Relaxed structures: I-43m Li3NbO4(100) on P42/nmc ZrO2(001)

1 cell of Li3NbO4(100) on 5 of ZrO2(001), with [001] along [120]; the film is strained by −3.8% and −3.8% in the plane and +4.2% along its normal. The learned potential PET-MAD placed the film on the substrate, for up to three pairs of terminations. DFT then relaxed up to 6 Å on each side of the interface, with the rest of the substrate held and the rest of the film rigid, and the same atoms of each slab alone.

The interface (60 Li, 20 Nb, 150 O and 35 Zr atoms), relaxed in r2SCAN+rVV10:
265
Lattice="3.5958 7.1917 0 -7.1917 3.5958 0 0 0 53.76" pbc="T T F"
O -5.412 3.603 6.941
O -1.817 3.603 6.941
O 1.779 3.603 6.941
O -1.817 7.199 6.941
O 1.779 7.199 6.941
Zr -1.815 1.804 7.889
Zr -5.41 5.4 7.889
Zr -1.815 5.4 7.889
Zr 1.781 5.4 7.889
Zr -1.815 8.995 7.889
O -3.612 1.808 8.826
O -0.016 1.808 8.826
O -3.612 5.404 8.826
O -0.016 5.404 8.826
O -3.612 9 8.826
O -5.41 3.605 9.558
O -1.815 3.605 9.558
O 1.781 3.605 9.558
O -1.815 7.201 9.558
O 1.781 7.201 9.558
Zr -3.615 3.597 10.529
Zr -0.019 3.597 10.529
Zr -3.615 7.193 10.529
Zr -0.019 7.193 10.529
Zr 3.577 7.193 10.529
O -0.006 1.799 11.534
O -3.602 5.395 11.534
O -0.006 5.395 11.534
O -3.602 8.991 11.534
O -0.006 8.991 11.534
O -5.395 3.596 12.139
O -1.799 3.596 12.139
O 1.796 3.596 12.139
O -1.8 7.192 12.139
O 1.796 7.192 12.139
Zr -1.798 1.798 13.148
Zr -5.394 5.394 13.148
Zr -1.798 5.394 13.148
Zr 1.798 5.394 13.148
Zr -1.798 8.99 13.148
O -3.596 1.798 14.189
O 0 1.798 14.189
O -3.596 5.394 14.189
O 0 5.394 14.189
O -3.596 8.99 14.189
O -5.394 3.596 14.707
O -1.798 3.596 14.707
O 1.798 3.596 14.707
O -1.798 7.192 14.707
O 1.798 7.192 14.707
Zr 0 0 15.749
Zr -3.596 3.596 15.749
Zr 0 3.596 15.749
Zr -3.596 7.192 15.749
Zr 0 7.192 15.749
O -3.596 1.798 16.79
O 0 1.798 16.79
O -3.596 5.394 16.79
O 0 5.394 16.79
O -3.596 8.99 16.79
O -5.394 3.596 17.308
O -1.798 3.596 17.308
O 1.798 3.596 17.308
O -1.798 7.192 17.308
O 1.798 7.192 17.308
Zr -1.798 1.798 18.349
Zr -5.394 5.394 18.349
Zr -1.798 5.394 18.349
Zr 1.798 5.394 18.349
Zr -1.798 8.99 18.349
O 0.007 1.798 19.356
O -3.6 5.364 19.374
O 0.003 5.404 19.372
O -3.599 8.983 19.369
O -0.002 8.987 19.36
O -1.795 3.597 19.926
O -1.805 7.167 19.921
O -5.41 3.593 20.02
O -5.393 7.173 19.954
O 1.787 7.176 19.96
Zr 0.003 3.509 20.955
Zr -3.566 3.634 20.955
Zr -0.017 7.129 20.965
Zr -3.585 7.181 20.955
Zr 3.562 7.158 20.986
O -0.275 1.747 21.891
O -0.063 8.992 21.922
O -0.054 5.308 21.952
O -3.574 5.414 21.959
O -3.566 8.964 21.957
O -1.774 7.208 22.545
O -1.916 3.579 22.602
O 1.706 3.494 22.655
O 1.69 7.048 22.7
O -5.456 3.716 22.851
Zr -1.941 1.73 23.45
Zr -1.77 5.404 23.461
Zr -1.829 9.013 23.519
Zr 1.693 5.203 23.727
Zr -5.329 5.465 23.959
O -0.249 1.862 24.503
O -3.564 8.886 24.541
O -3.383 5.598 24.615
O -0.128 5.683 24.575
O -0.06 8.944 24.58
O 1.494 3.693 25.38
O -5.44 4.795 25.993
Li -3.793 7.458 26.025
O -1.465 3.663 26.278
Li -3.311 4.574 26.356
Li -0.791 5.697 26.404
Li -2.858 1.743 26.498
Nb 0.082 2.691 26.474
O -0.626 0.913 26.995
Li 2.093 6.384 27.144
O -4.314 2.691 27.205
O -2.482 6.339 27.161
O 0.248 7.12 27.238
Li -1.533 8.076 27.235
O -3.371 9.037 27.209
Nb -6.013 3.419 27.29
O 0.452 2.965 28.293
Nb -2.637 6.224 29.019
Li -0.59 1.115 29.053
O -6.057 3.798 29.122
Nb 0.436 7.267 29.101
Li -1.54 3.565 29.193
O 1.999 6.268 29.227
O -2.391 1.767 29.293
Li -4.107 2.816 29.26
Li 1.247 4.415 29.319
O -3.314 4.531 29.284
O -1.519 8.016 29.343
Li -3.503 8.966 29.313
O -0.694 5.459 29.4
O -4.208 7.137 29.386
Li -5.195 5.479 29.513
Li -6.084 3.657 31.123
Li -2.385 1.908 31.31
Li -3.369 4.369 31.316
Li 2.151 6.233 31.315
O -2.357 6.327 31.304
O 0.194 7.172 31.272
O -4.258 2.654 31.369
O -1.5 3.618 31.384
O 1.102 4.497 31.383
Li -4.321 7.265 31.36
O -3.296 8.988 31.379
O -0.619 0.926 31.567
Li 0.249 2.685 31.554
Nb -0.605 5.236 31.585
O -5.175 5.399 31.557
Nb -1.602 8.261 31.598
Nb -0.806 0.831 33.423
Nb -4.969 5.436 33.424
O -0.647 5.393 33.47
O -1.533 8.065 33.471
O -2.399 1.765 33.629
O -3.377 4.5 33.63
O 2.072 6.32 33.628
O -4.253 7.138 33.627
O 0.286 2.611 33.734
Li -4.12 2.651 33.67
Li -1.653 3.613 33.671
O -6.062 3.654 33.736
Li 1.235 4.573 33.671
Li -3.414 8.884 33.67
Li -2.401 6.294 33.822
Li 0.222 7.164 33.821
O -0.569 0.914 35.642
O -5.207 5.353 35.641
Li -0.654 5.416 35.554
Li -1.524 8.039 35.555
Li -2.53 1.86 35.709
O -4.277 2.699 35.747
O -1.498 3.567 35.747
Li -3.245 4.404 35.708
O 1.138 4.443 35.745
Li 2.024 6.165 35.708
Li -4.205 7.292 35.708
O -3.319 9.015 35.746
O -2.425 6.286 35.905
O 0.246 7.172 35.906
Nb 0.205 2.85 35.954
Nb -5.979 3.415 35.952
O 0.265 2.671 37.825
O -6.041 3.595 37.824
Nb -2.604 6.225 37.776
Nb 0.425 7.234 37.778
O -2.455 1.745 37.981
Li -4.159 2.775 38.025
Li -1.616 3.491 38.024
Li 1.274 4.449 38.024
O -3.322 4.522 37.982
O 2.017 6.298 37.984
O -4.197 7.159 37.983
Li -3.451 9.007 38.025
O -0.668 5.452 38.089
O -1.512 8.005 38.088
Li -0.603 0.9 38.176
Li -5.171 5.366 38.175
Li 0.274 2.645 39.909
Li -6.048 3.618 39.908
O -2.367 6.308 39.996
O 0.187 7.151 39.995
Li -2.407 1.899 40.062
O -4.256 2.646 40.099
O -1.521 3.621 40.1
Li -3.369 4.367 40.062
O 1.117 4.497 40.1
Li 2.149 6.202 40.062
Li -4.328 7.254 40.062
O -3.296 8.961 40.101
O -0.627 0.892 40.259
Nb -0.586 5.213 40.306
O -5.148 5.374 40.26
Nb -1.593 8.244 40.307
Nb -0.806 0.831 42.13
Nb -4.969 5.436 42.132
O -0.647 5.393 42.177
O -1.533 8.065 42.179
O -2.405 1.762 42.329
O -3.373 4.502 42.331
O 2.07 6.318 42.329
O -4.25 7.14 42.33
O 0.283 2.608 42.432
Li -4.127 2.659 42.38
Li -1.651 3.604 42.379
O -6.06 3.658 42.431
Li 1.231 4.564 42.382
Li -3.412 8.891 42.378
Li -2.407 6.289 42.509
Li 0.23 7.166 42.509
Li -0.655 5.414 44.227
Li -1.529 8.039 44.222
O -0.569 0.91 44.345
O -5.209 5.356 44.345
Li -2.53 1.865 44.379
O -4.27 2.695 44.445
O -1.508 3.569 44.444
Li -3.248 4.398 44.38
O 1.138 4.452 44.445
Li 2.034 6.16 44.382
Li -4.214 7.294 44.382
O -3.318 9.005 44.444
O -2.454 6.273 44.587
O 0.273 7.185 44.587
Nb 0.2 2.859 44.658
Nb -5.977 3.406 44.659
O 0.258 2.678 46.513
O -6.038 3.584 46.514
Nb -2.555 6.241 46.452
Nb 0.371 7.216 46.451
Li -0.628 0.89 46.808
O -2.493 1.715 46.805
Li -4.165 2.754 46.777
Li -1.615 3.506 46.772
Li 1.258 4.467 46.768
O -3.288 4.552 46.805
Li -5.15 5.376 46.811
O -0.685 5.507 46.837
O 1.97 6.303 46.8
O -4.155 7.154 46.799
O -1.499 7.946 46.849
Li -3.44 8.989 46.777

The strained slab of I-43m Li3NbO4(100) alone (60 Li, 20 Nb and 80 O atoms), relaxed in r2SCAN+rVV10:
160
Lattice="3.5958 7.1917 0 -7.1917 3.5958 0 0 0 33.6" pbc="T T F"
O -0.499 0.924 6.791
O -5.267 5.327 6.788
Li -0.639 5.384 6.826
Li -1.531 8.059 6.827
Li -2.508 1.849 6.871
O -4.302 2.731 6.854
O -1.464 3.52 6.853
Li -3.259 4.402 6.869
O 1.139 4.387 6.851
Li 2.044 6.168 6.87
Li -4.215 7.272 6.867
O -3.309 9.055 6.852
O -2.431 6.273 7.135
O 0.26 7.169 7.135
Nb 0.226 2.789 7.205
Nb -5.992 3.462 7.205
Nb -2.605 6.215 8.987
Nb 0.434 7.228 8.987
O 0.261 2.685 9.068
O -6.027 3.567 9.068
O -2.446 1.741 9.21
O -3.321 4.51 9.211
O 2.03 6.294 9.211
O -4.201 7.149 9.211
Li -4.154 2.764 9.271
Li -1.613 3.487 9.271
Li 1.278 4.45 9.274
O -0.66 5.444 9.307
O -1.511 7.999 9.306
Li -3.449 8.992 9.272
Li -0.604 0.889 9.432
Li -5.163 5.362 9.435
Li -6.04 3.604 11.15
Li 0.272 2.649 11.15
O -2.361 6.297 11.225
O 0.19 7.147 11.224
Li -2.408 1.888 11.278
O -4.254 2.638 11.327
O -1.513 3.615 11.327
Li -3.359 4.364 11.281
O 1.121 4.493 11.328
Li 2.147 6.2 11.281
Li -4.319 7.243 11.281
O -3.292 8.951 11.328
O -0.619 0.885 11.485
Nb -0.583 5.214 11.533
O -5.148 5.367 11.486
Nb -1.588 8.23 11.534
Nb -0.802 0.825 13.356
Nb -4.965 5.43 13.357
O -0.643 5.388 13.403
O -1.529 8.059 13.404
O -2.395 1.759 13.562
Li -4.116 2.645 13.604
Li -1.649 3.607 13.604
O -3.373 4.494 13.563
Li 1.239 4.567 13.604
O 2.076 6.315 13.561
O -4.249 7.133 13.56
Li -3.41 8.879 13.603
O 0.29 2.606 13.667
O -6.058 3.648 13.669
Li -2.397 6.288 13.755
Li 0.226 7.158 13.755
Li -0.65 5.41 15.487
Li -1.52 8.033 15.488
O -0.565 0.908 15.575
Li -2.526 1.854 15.642
Li -3.241 4.398 15.642
O -5.203 5.347 15.575
Li 2.028 6.159 15.641
Li -4.201 7.286 15.641
O -4.273 2.693 15.68
O -1.494 3.561 15.68
O 1.142 4.438 15.678
O -3.315 9.009 15.679
O -2.421 6.28 15.838
O 0.25 7.166 15.839
Nb 0.209 2.845 15.887
Nb -5.975 3.409 15.885
Nb -2.6 6.219 17.709
Nb 0.429 7.228 17.711
O 0.269 2.665 17.758
O -6.037 3.59 17.757
O -2.451 1.739 17.914
O -3.318 4.517 17.915
O 2.021 6.292 17.917
O -4.193 7.153 17.916
Li -4.155 2.769 17.958
Li -1.612 3.485 17.957
Li 1.278 4.443 17.957
O -0.664 5.446 18.022
O -1.508 7.999 18.021
Li -3.447 9.001 17.958
Li -0.599 0.894 18.109
Li -5.167 5.36 18.108
Li 0.278 2.639 19.842
Li -6.044 3.612 19.841
O -2.363 6.302 19.929
O 0.191 7.145 19.928
Li -2.403 1.893 19.995
O -4.252 2.64 20.032
O -1.517 3.615 20.033
Li -3.365 4.361 19.995
O 1.121 4.491 20.034
Li 2.153 6.196 19.995
Li -4.324 7.248 19.996
O -3.292 8.955 20.034
O -0.623 0.886 20.192
Nb -0.582 5.207 20.239
O -5.144 5.368 20.193
Nb -1.589 8.238 20.241
Nb -0.802 0.825 22.063
Nb -4.965 5.43 22.065
O -0.643 5.388 22.11
O -1.529 8.059 22.112
O -2.401 1.756 22.262
Li -4.123 2.653 22.313
Li -1.647 3.599 22.312
O -3.369 4.496 22.264
Li 1.235 4.558 22.315
O 2.074 6.312 22.262
O -4.246 7.134 22.263
Li -3.408 8.885 22.311
O 0.287 2.602 22.366
O -6.056 3.652 22.364
Li -2.403 6.283 22.442
Li 0.234 7.16 22.442
Li -0.651 5.408 24.16
Li -1.525 8.033 24.155
O -0.565 0.904 24.278
Li -2.526 1.859 24.312
Li -3.244 4.393 24.313
O -5.205 5.35 24.278
Li 2.038 6.155 24.315
Li -4.21 7.288 24.315
O -4.266 2.689 24.379
O -1.504 3.563 24.377
O 1.142 4.446 24.378
O -3.314 8.999 24.377
O -2.45 6.267 24.52
O 0.277 7.179 24.52
Nb 0.204 2.853 24.592
Nb -5.973 3.401 24.592
O 0.262 2.672 26.446
O -6.034 3.578 26.447
Nb -2.551 6.235 26.385
Nb 0.375 7.21 26.384
Li -0.624 0.885 26.741
O -2.49 1.709 26.738
Li -4.161 2.748 26.71
Li -1.611 3.501 26.705
O -3.284 4.546 26.738
Li 1.262 4.461 26.701
Li -5.146 5.37 26.744
O 1.974 6.297 26.733
O -4.151 7.149 26.732
Li -3.436 8.983 26.71
O -0.681 5.502 26.77
O -1.495 7.94 26.782
